Relaxed structures: Pnma TiB(101) on Fm-3m Cu(111)

3 cells of TiB(101) on 12 of Cu(111), with [10-1] along [01-1]; the film is strained by −0.5% and −4.4% in the plane and +1.0% along its normal. The learned potential PET-MAD placed the film on the substrate, for up to three pairs of terminations. DFT then relaxed up to 6 Å on each side of the interface, with the rest of the substrate held and the rest of the film rigid, and the same atoms of each slab alone.

The interface (48 B, 72 Cu and 48 Ti atoms), relaxed in r2SCAN+rVV10:
168
Lattice="-3.7859 -6.5574 0 7.5718 -4.3716 0 0 0 40.32" pbc="T T F"
Cu 1.262 -8.019 7.295
Cu 3.787 -8.019 7.295
Cu -2.523 -5.834 7.295
Cu 0.001 -5.834 7.295
Cu 2.524 -5.834 7.295
Cu 5.048 -5.834 7.295
Cu -1.261 -3.648 7.295
Cu 1.262 -3.648 7.295
Cu 3.786 -3.648 7.295
Cu 6.31 -3.648 7.295
Cu 0.001 -1.462 7.295
Cu 2.525 -1.462 7.295
Cu 3.786 -9.477 9.322
Cu 0 -7.291 9.322
Cu 2.524 -7.291 9.322
Cu 5.048 -7.291 9.322
Cu -1.262 -5.106 9.322
Cu 1.262 -5.106 9.322
Cu 3.786 -5.106 9.322
Cu 6.31 -5.106 9.322
Cu 0 -2.92 9.322
Cu 2.524 -2.92 9.322
Cu 5.048 -2.92 9.322
Cu 1.262 -0.734 9.322
Cu 0.005 -8.741 11.355
Cu 2.529 -8.741 11.355
Cu -3.781 -6.555 11.355
Cu -1.257 -6.555 11.355
Cu 1.267 -6.555 11.355
Cu 3.791 -6.555 11.355
Cu -2.519 -4.369 11.355
Cu 0.005 -4.369 11.355
Cu 2.529 -4.369 11.355
Cu 5.053 -4.369 11.355
Cu -1.257 -2.184 11.355
Cu 1.267 -2.184 11.355
Cu 2.533 -10.184 13.395
Cu -1.244 -7.981 13.403
Cu 1.249 -8.001 13.44
Cu 3.787 -7.998 13.428
Cu -2.547 -5.823 13.387
Cu -0.007 -5.827 13.413
Cu 2.542 -5.849 13.387
Cu 5.068 -5.837 13.395
Cu 1.301 -3.655 13.364
Cu -1.251 -3.637 13.384
Cu 3.812 -3.649 13.395
Cu 0.019 -1.464 13.388
Cu -2.531 -7.251 15.443
Cu -1.354 -5.097 15.389
Cu 1.28 -5.135 15.381
Cu 3.783 -5.122 15.414
Cu 6.333 -5.089 15.393
Cu 0.083 -2.96 15.377
Cu 2.565 -2.844 15.372
Cu 1.28 -9.479 15.458
Cu 3.772 -9.412 15.484
Cu 2.476 -7.285 15.508
Cu 5.073 -7.278 15.479
Cu -0.039 -7.213 15.599
Cu -0.081 -4.631 17.296
Cu 2.415 -4.238 17.317
Cu -1.005 -2.214 17.354
Cu 3.81 -10.845 17.465
Cu 0.129 -8.768 17.503
Cu 3.763 -6.625 17.495
Cu 5.035 -4.527 17.466
Cu 1.419 -2.022 17.518
Cu 2.554 -8.763 17.647
Cu -2.479 -4.338 17.845
Cu 1.315 -6.572 17.894
Cu -1.211 -6.511 18.429
Ti 0.423 -3.636 19.436
Ti 5.449 -6.525 19.485
Ti 2.985 -5.089 19.485
Ti 5.431 -3.696 19.8
Ti 2.886 -2.319 19.807
Ti 0.328 -0.85 19.793
Ti 3.089 -7.75 20.507
Ti 0.589 -6.293 20.585
Ti -1.963 -4.824 20.575
B -1.553 -7.056 21.006
B 3.494 -9.967 21.058
B 0.974 -8.512 21.065
B 4.258 -5.736 21.199
B 1.743 -4.268 21.167
B -0.786 -2.81 21.166
B 5.104 -7.184 21.675
B 2.582 -5.724 21.676
B 0.06 -4.263 21.656
B 2.121 -9.439 21.94
B -0.407 -7.979 21.92
B -2.926 -6.526 21.914
Ti 1.228 -2.238 22.135
Ti 6.275 -5.152 22.154
Ti 3.756 -3.696 22.158
Ti -0.978 -6.058 23.05
Ti 4.075 -8.972 23.058
Ti 1.548 -7.512 23.061
Ti 3.999 -6.184 23.471
Ti 1.472 -4.726 23.459
Ti -1.047 -3.272 23.459
Ti 3.036 -2.017 24.345
Ti 0.517 -0.563 24.344
Ti 5.562 -3.477 24.351
B 5.944 -5.733 24.619
B 3.418 -4.274 24.62
B 0.895 -2.819 24.618
B 2.938 -8.022 24.833
B 0.412 -6.565 24.832
B -2.11 -5.109 24.831
B 3.783 -9.475 25.347
B 1.259 -8.017 25.347
B -1.265 -6.56 25.347
B 4.561 -5.213 25.564
B 2.037 -3.756 25.564
B -0.487 -2.298 25.564
Ti 4.94 -7.465 25.837
Ti 2.416 -6.007 25.837
Ti -0.108 -4.55 25.837
Ti 6.499 -4.771 26.729
Ti 3.976 -3.314 26.729
Ti 1.452 -1.857 26.729
Ti 2.647 -8.52 27.139
Ti 0.123 -7.063 27.139
Ti -2.401 -5.606 27.139
Ti 4.207 -5.827 28.033
Ti 1.683 -4.37 28.033
Ti -0.84 -2.913 28.033
B 4.581 -8.089 28.305
B 2.058 -6.632 28.305
B -0.466 -5.175 28.305
B 5.377 -3.799 28.499
B 2.853 -2.342 28.499
B 0.329 -0.885 28.499
B 6.222 -5.251 28.999
B 3.698 -3.794 28.999
B 1.174 -2.336 28.999
B 3.199 -7.571 29.244
B 0.675 -6.114 29.244
B -1.849 -4.656 29.244
Ti 3.586 -9.813 29.542
Ti 1.062 -8.355 29.542
Ti -1.462 -6.898 29.542
Ti 5.146 -7.112 30.367
Ti 2.622 -5.655 30.367
Ti 0.098 -4.198 30.367
Ti 5.051 -4.362 30.752
Ti 2.527 -2.905 30.752
Ti 0.003 -1.448 30.752
Ti 2.838 -8.195 31.859
Ti 0.314 -6.738 31.859
Ti -2.21 -5.281 31.859
B 3.216 -10.455 32.036
B 0.692 -8.998 32.036
B -1.832 -7.541 32.036
B 3.981 -6.217 32.253
B 1.457 -4.76 32.253
B -1.067 -3.303 32.253
B 4.871 -7.589 32.522
B 2.347 -6.131 32.522
B -0.177 -4.674 32.522
B 5.543 -3.509 32.785
B 3.02 -2.051 32.785
B 0.496 -0.594 32.785
Ti 6.012 -5.61 33.102
Ti 3.488 -4.152 33.102
Ti 0.964 -2.695 33.102

The strained slab of Pnma TiB(101) alone (48 B and 48 Ti atoms), relaxed in r2SCAN+rVV10:
96
Lattice="-3.7859 -6.5574 0 7.5718 -4.3716 0 0 0 26.88" pbc="T T F"
Ti 5.447 -6.599 6.611
Ti 2.923 -5.142 6.611
Ti 0.399 -3.685 6.611
Ti 5.363 -3.83 7.018
Ti 2.839 -2.373 7.018
Ti 0.315 -0.916 7.018
Ti 3.12 -7.716 7.849
Ti 0.596 -6.258 7.849
Ti -1.928 -4.801 7.849
B 3.498 -9.976 8.18
B 0.974 -8.519 8.18
B -1.55 -7.062 8.18
B 4.282 -5.703 8.346
B 1.758 -4.245 8.346
B -0.765 -2.788 8.346
B 5.125 -7.157 8.855
B 2.601 -5.7 8.855
B 0.077 -4.243 8.855
B 2.119 -9.45 9.082
B -0.405 -7.993 9.082
B -2.929 -6.535 9.082
Ti 6.282 -5.153 9.341
Ti 3.758 -3.696 9.341
Ti 1.234 -2.239 9.341
Ti 4.072 -8.981 10.239
Ti 1.548 -7.524 10.239
Ti -0.976 -6.067 10.239
Ti 4.005 -6.184 10.643
Ti 1.481 -4.727 10.643
Ti -1.043 -3.27 10.643
Ti 5.567 -3.478 11.534
Ti 3.043 -2.021 11.534
Ti 0.519 -0.564 11.534
B 5.946 -5.737 11.806
B 3.422 -4.279 11.806
B 0.898 -2.822 11.806
B 2.942 -8.024 12.018
B 0.418 -6.567 12.018
B -2.106 -5.109 12.018
B 3.787 -9.477 12.533
B 1.263 -8.019 12.533
B -1.261 -6.562 12.533
B 4.565 -5.215 12.75
B 2.041 -3.758 12.75
B -0.483 -2.3 12.75
Ti 4.944 -7.467 13.023
Ti 2.42 -6.009 13.023
Ti -0.104 -4.552 13.023
Ti 6.504 -4.774 13.915
Ti 3.98 -3.316 13.915
Ti 1.456 -1.859 13.915
Ti 2.652 -8.522 14.325
Ti 0.128 -7.065 14.325
Ti -2.396 -5.608 14.325
Ti 4.212 -5.829 15.219
Ti 1.688 -4.372 15.219
Ti -0.836 -2.915 15.219
B 4.586 -8.091 15.491
B 2.062 -6.634 15.491
B -0.462 -5.177 15.491
B 5.381 -3.801 15.685
B 2.857 -2.344 15.685
B 0.333 -0.887 15.685
B 6.226 -5.253 16.185
B 3.702 -3.796 16.185
B 1.178 -2.338 16.185
B 3.203 -7.573 16.43
B 0.679 -6.116 16.43
B -1.845 -4.658 16.43
Ti 3.59 -9.815 16.728
Ti 1.066 -8.358 16.728
Ti -1.458 -6.9 16.728
Ti 5.15 -7.114 17.553
Ti 2.626 -5.657 17.553
Ti 0.102 -4.2 17.553
Ti 5.055 -4.364 17.938
Ti 2.531 -2.907 17.938
Ti 0.007 -1.45 17.938
Ti 2.842 -8.197 19.045
Ti 0.318 -6.74 19.045
Ti -2.206 -5.283 19.045
B 3.22 -10.457 19.222
B 0.696 -9 19.222
B -1.828 -7.543 19.222
B 3.985 -6.219 19.439
B 1.461 -4.762 19.439
B -1.063 -3.305 19.439
B 4.875 -7.591 19.708
B 2.351 -6.134 19.708
B -0.172 -4.676 19.708
B 5.548 -3.511 19.971
B 3.024 -2.054 19.971
B 0.5 -0.596 19.971
Ti 6.016 -5.612 20.288
Ti 3.492 -4.155 20.288
Ti 0.968 -2.697 20.288

The interface (48 B, 72 Cu and 48 Ti atoms), relaxed in r2SCAN+rVV10:
168
Lattice="-3.7859 -6.5574 0 7.5718 -4.3716 0 0 0 40.32" pbc="T T F"
Cu 1.262 -8.019 7.174
Cu 3.787 -8.019 7.174
Cu -2.523 -5.834 7.174
Cu 0.001 -5.834 7.174
Cu 2.524 -5.834 7.174
Cu 5.048 -5.834 7.174
Cu -1.261 -3.648 7.174
Cu 1.262 -3.648 7.174
Cu 3.786 -3.648 7.174
Cu 6.31 -3.648 7.174
Cu 0.001 -1.462 7.174
Cu 2.525 -1.462 7.174
Cu 3.786 -9.477 9.202
Cu 0 -7.291 9.202
Cu 2.524 -7.291 9.202
Cu 5.048 -7.291 9.202
Cu -1.262 -5.106 9.202
Cu 1.262 -5.106 9.202
Cu 3.786 -5.106 9.202
Cu 6.31 -5.106 9.202
Cu 0 -2.92 9.202
Cu 2.524 -2.92 9.202
Cu 5.048 -2.92 9.202
Cu 1.262 -0.734 9.202
Cu 0.005 -8.741 11.234
Cu 2.529 -8.741 11.234
Cu -3.781 -6.555 11.234
Cu -1.257 -6.555 11.234
Cu 1.267 -6.555 11.234
Cu 3.791 -6.555 11.234
Cu -2.519 -4.369 11.234
Cu 0.005 -4.369 11.234
Cu 2.529 -4.369 11.234
Cu 5.053 -4.369 11.234
Cu -1.257 -2.184 11.234
Cu 1.267 -2.184 11.234
Cu 3.773 -8.086 13.218
Cu -0.004 -5.869 13.243
Cu 2.581 -5.869 13.219
Cu -1.231 -3.634 13.227
Cu 1.231 -8.029 13.305
Cu -2.505 -5.869 13.295
Cu 5.081 -5.813 13.262
Cu 1.29 -3.66 13.288
Cu 3.782 -3.594 13.295
Cu 2.478 -1.49 13.34
Cu -0.008 -1.415 13.338
Cu 6.267 -3.668 13.353
Cu 4.94 -7.314 15.135
Cu 1.331 -5.262 15.162
Cu 3.795 -4.993 15.211
Cu 3.816 -9.607 15.297
Cu 2.516 -7.364 15.267
Cu -1.222 -5.012 15.252
Cu 0.034 -2.877 15.266
Cu -0.147 -7.303 15.367
Cu 1.25 -9.417 15.502
Cu 2.475 -2.99 15.58
Cu 1.21 -0.768 15.556
Cu 6.194 -5.139 15.726
Cu 3.749 -6.288 17.077
Cu 0.571 -4.384 17.092
Cu -1.471 -2.969 17.108
Cu 3.272 -8.753 17.387
Cu 1.125 -7.311 17.358
Cu -1.466 -6.002 17.382
Cu 4.923 -3.455 17.835
Cu 2.517 -1.882 17.789
Cu -0.023 -0.367 17.808
Ti 5.274 -5.824 19.033
Cu 0.321 -5.652 19.028
Ti 2.689 -4.404 18.953
Cu -2.244 -4.205 18.964
Ti 0.216 -2.871 19.044
Cu 2.84 -7.06 19.069
Ti 2.996 -9.725 19.893
Ti 0.479 -8.264 19.873
Ti -2.048 -6.811 19.901
B 4.628 -3.975 20.161
B 2.121 -2.517 20.176
B -0.405 -1.048 20.206
B 4.146 -7.742 20.538
B 1.617 -6.284 20.547
B -0.905 -4.825 20.522
B 2.452 -7.758 21.012
B -0.072 -6.297 21.003
B -2.592 -4.837 20.986
B 5.783 -4.888 21.104
B 3.262 -3.443 21.076
B 0.748 -1.976 21.113
Ti 3.64 -5.7 21.384
Ti 1.114 -4.241 21.383
Ti -1.406 -2.785 21.384
Ti 1.413 -9.553 22.271
Ti -1.104 -8.095 22.274
Ti -3.63 -6.63 22.281
Ti 3.873 -8.216 22.731
Ti 1.344 -6.758 22.733
Ti -1.178 -5.298 22.727
Ti 5.438 -5.499 23.58
Ti 2.914 -4.043 23.575
Ti 0.391 -2.585 23.582
B 3.298 -6.294 23.865
B 0.773 -4.835 23.865
B -1.75 -3.378 23.865
B 2.809 -10.05 24.073
B 0.287 -8.594 24.072
B -2.237 -7.136 24.073
B 4.92 -3.483 24.589
B 2.396 -2.026 24.589
B -0.128 -0.569 24.589
B 4.436 -7.236 24.806
B 1.912 -5.779 24.806
B -0.611 -4.322 24.806
Ti 2.291 -8.031 25.079
Ti -0.233 -6.574 25.079
Ti -2.757 -5.116 25.079
Ti 3.851 -5.338 25.971
Ti 1.327 -3.881 25.971
Ti -1.197 -2.423 25.971
Ti 6.309 -3.986 26.381
Ti 3.785 -2.529 26.381
Ti 1.261 -1.072 26.381
Ti 4.083 -7.851 27.275
Ti 1.559 -6.394 27.275
Ti -0.965 -4.937 27.275
B 1.942 -8.643 27.546
B -0.582 -7.186 27.546
B -3.106 -5.729 27.546
B 5.242 -5.84 27.763
B 2.719 -4.383 27.763
B 0.195 -2.926 27.763
B 3.566 -5.831 28.262
B 1.042 -4.374 28.262
B -1.482 -2.917 28.262
B 3.082 -9.582 28.489
B 0.558 -8.125 28.489
B -1.965 -6.667 28.489
Ti 4.72 -3.829 28.74
Ti 2.196 -2.372 28.74
Ti -0.328 -0.914 28.74
Ti 2.501 -7.672 29.64
Ti -0.023 -6.214 29.64
Ti -2.547 -4.757 29.64
Ti 4.942 -6.359 30.053
Ti 2.418 -4.901 30.053
Ti -0.106 -3.444 30.053
Ti 2.727 -10.195 30.921
Ti 0.203 -8.738 30.921
Ti -2.321 -7.28 30.921
B 4.367 -4.438 31.194
B 1.843 -2.98 31.194
B -0.681 -1.523 31.194
B 3.855 -8.241 31.543
B 1.331 -6.784 31.543
B -1.193 -5.327 31.543
B 2.196 -8.2 31.886
B -0.328 -6.743 31.886
B -2.852 -5.286 31.886
B 5.508 -5.375 32.13
B 2.984 -3.918 32.13
B 0.46 -2.461 32.13
Ti 3.364 -6.174 32.364
Ti 0.84 -4.717 32.364
Ti -1.684 -3.26 32.364
Ti 4.934 -3.45 33.182
Ti 2.41 -1.993 33.182
Ti -0.114 -0.536 33.182

The strained slab of Pnma TiB(101) alone (48 B and 48 Ti atoms), relaxed in r2SCAN+rVV10:
96
Lattice="-3.7859 -6.5574 0 7.5718 -4.3716 0 0 0 28" pbc="T T F"
Ti 5.187 -5.946 7.034
Ti 2.663 -4.489 7.034
Ti 0.139 -3.032 7.034
Ti 2.984 -9.761 7.772
Ti 0.46 -8.304 7.772
Ti -2.063 -6.847 7.772
B 4.639 -3.982 8.034
B 2.115 -2.525 8.034
B -0.409 -1.068 8.034
B 4.134 -7.771 8.291
B 1.61 -6.314 8.291
B -0.914 -4.857 8.291
B 2.465 -7.747 8.681
B -0.059 -6.289 8.681
B -2.583 -4.832 8.681
B 5.78 -4.92 8.966
B 3.256 -3.463 8.966
B 0.732 -2.006 8.966
Ti 3.629 -5.731 9.218
Ti 1.105 -4.274 9.218
Ti -1.419 -2.817 9.218
Ti 5.2 -3.01 10.113
Ti 2.676 -1.553 10.113
Ti 0.152 -0.095 10.113
Ti 3.86 -8.245 10.527
Ti 1.336 -6.788 10.527
Ti -1.188 -5.331 10.527
Ti 5.429 -5.527 11.423
Ti 2.905 -4.07 11.423
Ti 0.381 -2.613 11.423
B 3.281 -6.335 11.681
B 0.757 -4.878 11.681
B -1.767 -3.42 11.681
B 2.801 -10.079 11.907
B 0.277 -8.622 11.907
B -2.247 -7.165 11.907
B 4.908 -3.517 12.413
B 2.384 -2.059 12.413
B -0.14 -0.602 12.413
B 4.424 -7.269 12.63
B 1.9 -5.812 12.63
B -0.624 -4.355 12.63
Ti 2.279 -8.064 12.903
Ti -0.245 -6.607 12.903
Ti -2.769 -5.15 12.903
Ti 3.839 -5.371 13.796
Ti 1.315 -3.914 13.796
Ti -1.209 -2.457 13.796
Ti 6.297 -4.019 14.205
Ti 3.773 -2.562 14.205
Ti 1.249 -1.105 14.205
Ti 4.071 -7.884 15.099
Ti 1.547 -6.427 15.099
Ti -0.977 -4.97 15.099
B 1.929 -8.676 15.371
B -0.594 -7.219 15.371
B -3.118 -5.762 15.371
B 5.23 -5.873 15.587
B 2.706 -4.416 15.587
B 0.182 -2.959 15.587
B 3.553 -5.865 16.086
B 1.029 -4.407 16.086
B -1.495 -2.95 16.086
B 3.07 -9.615 16.314
B 0.546 -8.158 16.314
B -1.978 -6.701 16.314
Ti 4.708 -3.862 16.564
Ti 2.184 -2.405 16.564
Ti -0.34 -0.948 16.564
Ti 2.489 -7.705 17.465
Ti -0.035 -6.248 17.465
Ti -2.559 -4.79 17.465
Ti 4.93 -6.392 17.878
Ti 2.406 -4.935 17.878
Ti -0.118 -3.477 17.878
Ti 2.715 -10.228 18.746
Ti 0.191 -8.771 18.746
Ti -2.333 -7.314 18.746
B 4.355 -4.471 19.018
B 1.831 -3.014 19.018
B -0.693 -1.556 19.018
B 3.843 -8.275 19.367
B 1.319 -6.817 19.367
B -1.205 -5.36 19.367
B 2.184 -8.233 19.71
B -0.34 -6.776 19.71
B -2.864 -5.319 19.71
B 5.495 -5.409 19.954
B 2.972 -3.951 19.954
B 0.448 -2.494 19.954
Ti 3.352 -6.207 20.189
Ti 0.828 -4.75 20.189
Ti -1.696 -3.293 20.189
Ti 4.922 -3.483 21.006
Ti 2.398 -2.026 21.006
Ti -0.126 -0.569 21.006

The interface (48 B, 72 Cu and 48 Ti atoms), relaxed in r2SCAN+rVV10:
168
Lattice="-3.7859 -6.5574 0 7.5718 -4.3716 0 0 0 40.32" pbc="T T F"
Cu 1.262 -8.019 7.365
Cu 3.787 -8.019 7.365
Cu -2.523 -5.834 7.365
Cu 0.001 -5.834 7.365
Cu 2.524 -5.834 7.365
Cu 5.048 -5.834 7.365
Cu -1.261 -3.648 7.365
Cu 1.262 -3.648 7.365
Cu 3.786 -3.648 7.365
Cu 6.31 -3.648 7.365
Cu 0.001 -1.462 7.365
Cu 2.525 -1.462 7.365
Cu 3.786 -9.477 9.393
Cu 0 -7.291 9.393
Cu 2.524 -7.291 9.393
Cu 5.048 -7.291 9.393
Cu -1.262 -5.106 9.393
Cu 1.262 -5.106 9.393
Cu 3.786 -5.106 9.393
Cu 6.31 -5.106 9.393
Cu 0 -2.92 9.393
Cu 2.524 -2.92 9.393
Cu 5.048 -2.92 9.393
Cu 1.262 -0.734 9.393
Cu 0.005 -8.741 11.425
Cu 2.529 -8.741 11.425
Cu -3.781 -6.555 11.425
Cu -1.257 -6.555 11.425
Cu 1.267 -6.555 11.425
Cu 3.791 -6.555 11.425
Cu -2.519 -4.369 11.425
Cu 0.005 -4.369 11.425
Cu 2.529 -4.369 11.425
Cu 5.053 -4.369 11.425
Cu -1.257 -2.184 11.425
Cu 1.267 -2.184 11.425
Cu 3.833 -8.006 13.411
Cu -2.49 -5.866 13.425
Cu 0.072 -5.858 13.42
Cu -1.228 -3.646 13.44
Cu 1.288 -8.024 13.483
Cu 2.571 -5.822 13.494
Cu 5.047 -5.742 13.459
Cu 1.267 -3.622 13.519
Cu 3.757 -3.611 13.539
Cu 6.278 -3.642 13.468
Cu 2.495 -1.479 13.487
Cu -0.046 -1.436 13.515
Cu 3.81 -9.524 15.332
Cu 5.099 -7.102 15.352
Cu -1.159 -5.169 15.355
Cu -0.073 -7.347 15.462
Cu 2.633 -7.338 15.47
Cu 1.305 -5.083 15.49
Cu 1.231 -9.442 15.601
Cu -0.042 -2.867 15.572
Cu 1.172 -0.766 15.567
Cu 3.766 -5 15.66
Cu 2.453 -2.903 15.776
Cu 6.284 -4.986 15.876
Cu -2.413 -4.269 17.032
Cu 1.28 -6.661 17.276
Cu 2.78 -9.075 17.47
Cu 3.947 -6.568 17.517
Cu -1.495 -6.516 17.481
Cu 0.036 -4.355 17.491
Cu 0.083 -8.664 17.719
Cu -1.194 -2.244 17.795
Cu 2.452 -4.621 18.072
Cu 4.926 -4.322 18.097
Cu 1.435 -2.321 18.09
Cu -0.064 -0.277 18.361
Ti -2.503 -4.5 19.349
Ti 2.504 -7.42 19.381
Ti 0.04 -5.989 19.399
B 2.906 -9.651 19.6
B -2.097 -6.767 19.598
B 0.422 -8.176 19.713
B 3.702 -5.457 19.716
B 1.13 -3.977 19.727
B -1.382 -2.563 19.863
B 2.04 -5.375 20.239
B 4.531 -6.873 20.251
B -0.508 -3.969 20.267
B 1.539 -9.173 20.536
B -0.999 -7.708 20.54
B -3.507 -6.237 20.469
Ti 3.187 -3.383 20.579
Ti 5.722 -4.864 20.685
Ti 0.64 -1.93 20.694
Ti 3.493 -8.681 21.647
Ti -1.553 -5.769 21.648
Ti 0.982 -7.209 21.682
Ti 3.426 -5.883 22.016
Ti 0.907 -4.431 22.021
Ti -1.634 -2.99 22.056
Ti 4.978 -3.201 22.906
Ti 2.453 -1.743 22.909
Ti -0.069 -0.283 22.911
B 5.363 -5.445 23.178
B 2.843 -3.984 23.176
B 0.317 -2.532 23.178
B 2.353 -7.75 23.437
B -0.175 -6.29 23.436
B -2.698 -4.836 23.427
B 3.195 -9.201 23.933
B 0.67 -7.746 23.938
B -1.853 -6.286 23.934
B 3.98 -4.928 24.122
B 1.458 -3.472 24.123
B -1.066 -2.012 24.13
Ti 4.36 -7.181 24.402
Ti 1.837 -5.724 24.402
Ti -0.687 -4.267 24.402
Ti 5.92 -4.488 25.295
Ti 3.396 -3.031 25.295
Ti 0.872 -1.574 25.295
Ti 2.068 -8.237 25.704
Ti -0.456 -6.779 25.704
Ti -2.98 -5.322 25.704
Ti 3.628 -5.544 26.598
Ti 1.104 -4.087 26.598
Ti -1.42 -2.63 26.598
B 4.011 -7.793 26.87
B 1.487 -6.336 26.87
B -1.037 -4.879 26.87
B 4.788 -3.533 27.086
B 2.264 -2.076 27.086
B -0.26 -0.619 27.086
B 5.635 -4.98 27.599
B 3.111 -3.522 27.599
B 0.587 -2.065 27.599
B 2.626 -7.277 27.811
B 0.102 -5.819 27.811
B -2.421 -4.362 27.811
Ti 3.006 -9.531 28.07
Ti 0.482 -8.073 28.07
Ti -2.041 -6.616 28.07
Ti 4.57 -6.822 28.966
Ti 2.046 -5.365 28.966
Ti -0.478 -3.908 28.966
Ti 4.495 -4.038 29.387
Ti 1.971 -2.58 29.387
Ti -0.553 -1.123 29.387
Ti 2.283 -7.869 30.256
Ti -0.241 -6.412 30.256
Ti -2.764 -4.954 30.256
B 2.666 -10.12 30.509
B 0.142 -8.663 30.509
B -2.382 -7.206 30.509
B 3.445 -5.854 30.75
B 0.921 -4.397 30.75
B -1.603 -2.939 30.75
B 4.283 -7.316 31.264
B 1.76 -5.859 31.264
B -0.764 -4.402 31.264
B 5.071 -3.038 31.434
B 2.547 -1.58 31.434
B 0.024 -0.123 31.434
Ti 5.456 -5.287 31.761
Ti 2.932 -3.829 31.761
Ti 0.408 -2.372 31.761
Ti 3.23 -9.139 32.56
Ti 0.706 -7.682 32.56
Ti -1.818 -6.225 32.56
Ti 3.135 -6.388 33.026
Ti 0.611 -4.931 33.026
Ti -1.913 -3.474 33.026

The strained slab of Pnma TiB(101) alone (48 B and 48 Ti atoms), relaxed in r2SCAN+rVV10:
96
Lattice="-3.7859 -6.5574 0 7.5718 -4.3716 0 0 0 26.88" pbc="T T F"
Ti 2.559 -7.396 6.516
Ti 0.035 -5.939 6.515
Ti -2.489 -4.481 6.515
B 3.028 -9.498 6.873
B 0.504 -8.04 6.873
B -2.02 -6.583 6.873
B 3.692 -5.433 7.178
B 1.168 -3.976 7.178
B -1.355 -2.519 7.178
B 4.567 -6.831 7.472
B 2.043 -5.374 7.472
B -0.48 -3.917 7.472
B 1.579 -9.093 7.626
B -0.945 -7.636 7.626
B -3.469 -6.179 7.626
Ti 5.735 -4.809 7.821
Ti 3.211 -3.352 7.821
Ti 0.687 -1.894 7.821
Ti 3.503 -8.675 8.931
Ti 0.979 -7.218 8.931
Ti -1.545 -5.761 8.931
Ti 3.411 -5.921 9.325
Ti 0.887 -4.464 9.325
Ti -1.637 -3.006 9.325
Ti 4.979 -3.204 10.13
Ti 2.455 -1.747 10.13
Ti -0.069 -0.29 10.13
B 5.365 -5.45 10.433
B 2.841 -3.993 10.433
B 0.318 -2.536 10.433
B 2.346 -7.763 10.699
B -0.178 -6.306 10.699
B -2.701 -4.849 10.699
B 3.191 -9.215 11.2
B 0.667 -7.758 11.2
B -1.857 -6.301 11.2
B 3.988 -4.923 11.378
B 1.464 -3.466 11.378
B -1.06 -2.008 11.378
Ti 4.362 -7.185 11.663
Ti 1.838 -5.728 11.663
Ti -0.686 -4.271 11.663
Ti 5.922 -4.492 12.555
Ti 3.398 -3.035 12.555
Ti 0.874 -1.578 12.555
Ti 2.069 -8.241 12.965
Ti -0.454 -6.784 12.965
Ti -2.978 -5.326 12.965
Ti 3.63 -5.548 13.858
Ti 1.106 -4.091 13.858
Ti -1.418 -2.634 13.858
B 4.012 -7.797 14.13
B 1.488 -6.34 14.13
B -1.036 -4.883 14.13
B 4.789 -3.537 14.346
B 2.265 -2.08 14.346
B -0.259 -0.623 14.346
B 5.636 -4.984 14.86
B 3.112 -3.527 14.86
B 0.588 -2.069 14.86
B 2.628 -7.281 15.071
B 0.104 -5.824 15.071
B -2.42 -4.366 15.071
Ti 3.008 -9.535 15.33
Ti 0.484 -8.077 15.33
Ti -2.04 -6.62 15.33
Ti 4.571 -6.826 16.226
Ti 2.047 -5.369 16.226
Ti -0.477 -3.912 16.226
Ti 4.496 -4.042 16.647
Ti 1.972 -2.585 16.647
Ti -0.551 -1.127 16.647
Ti 2.285 -7.873 17.516
Ti -0.239 -6.416 17.516
Ti -2.763 -4.959 17.516
B 2.667 -10.124 17.769
B 0.143 -8.667 17.769
B -2.381 -7.21 17.769
B 3.446 -5.858 18.01
B 0.923 -4.401 18.01
B -1.601 -2.944 18.01
B 4.285 -7.32 18.524
B 1.761 -5.863 18.524
B -0.763 -4.406 18.524
B 5.073 -3.042 18.695
B 2.549 -1.584 18.695
B 0.025 -0.127 18.695
Ti 5.457 -5.291 19.021
Ti 2.933 -3.833 19.021
Ti 0.409 -2.376 19.021
Ti 3.231 -9.143 19.82
Ti 0.708 -7.686 19.82
Ti -1.816 -6.229 19.82
Ti 3.136 -6.392 20.287
Ti 0.612 -4.935 20.287
Ti -1.912 -3.478 20.287
